Tetragonal Mg4P2O from first principles

Mg4P2O was built from Mg4P2S (P4/mmm; itself a randomly generated crystal) by replacing S by O.

How was it computed?
The geometry is from PBE (VASP, 520 eV cutoff) under symmetry constraints. Values from the machine-learned potential MACE-MPA-0 follow a separate relaxation.

Computing times, on virtual CPUs of a shared server
Method | k-points | One run
PBE (VASP) | 7×7×8 | 76 s on 1 CPU
LAK (VASP) | 7×7×8 | 3 min on 2 CPUs
MACE-MPA-0 | n/a | under 1 s on 1 CPU
One run is the wall time to compute the 7-atom cell from scratch, at fixed geometry with those k-points, plus any analysis of its bands, orbitals and charges, which differs between methods.

A machine-learned potential finds that this structure, once disturbed, distorts and gains at least 339 meV per atom. The density of states is a broadened average over interpolated bands, and can be 20% or more from the value at the Fermi level itself. The formation energy's elemental references include orthorhombic P.

Where are the atoms?
Tetragonal, P4/mmm (No. 123), with a = 5.118 Å, c = 4.893 Å
Mg 1b (0, 0, 1/2), 2f (0, 1/2, 0), 1d (1/2, 1/2, 1/2)
P 2e (0, 1/2, 1/2)
O 1c (1/2, 1/2, 0)

What does the calculation predict?
Formation energy (eV/atom): PBE gives −0.699, MACE-MPA-0 gives −0.839
Volume per atom (Å³): PBE gives 18.31, MACE-MPA-0 gives 17.81
Density of states at E_F (states/eV per atom): PBE gives 0.39

It has no band gap in PBE, and the states at the Fermi level are mainly P p.

What is known of its stability?
At 0 K, PBE finds it unstable against strain.